Relaxed point defects in Cd8Te7Se (F-43m)

Each is one defect in a periodic cell, named by the atoms that it adds and removes. Nearby atoms may have rearranged, and its site needn't be the most stable one. Unless it was free, the lattice is the bulk crystal's, which may come from another functional.

One interstitial Cu atom (Cd8CuSeTe7), relaxed in r2SCAN+rVV10 with the lattice free:
17
Lattice="-6.5053 6.4755 0.036 6.5053 0.036 6.4755 -12.9338 12.9555 -12.9556" pbc="T T T"
Te -9.676 12.902 -9.67
Te -12.979 16.216 -9.711
Cd -14.471 14.505 -8
Cu -10.745 13.984 -7.479
Se -12.818 12.997 -6.491
Te -6.38 12.918 -6.413
Te -9.676 16.175 -6.396
Cd -4.822 8.022 -4.773
Cd -8.08 11.325 -4.82
Te -6.465 9.672 -3.167
Te -3.166 6.429 -3.146
Cd -4.822 11.278 -1.517
Te -3.166 9.652 0.076
Cd -1.49 5.044 1.461
Cd 1.633 1.627 1.691
Cd 4.946 1.588 4.917
Cd 1.633 4.814 4.878
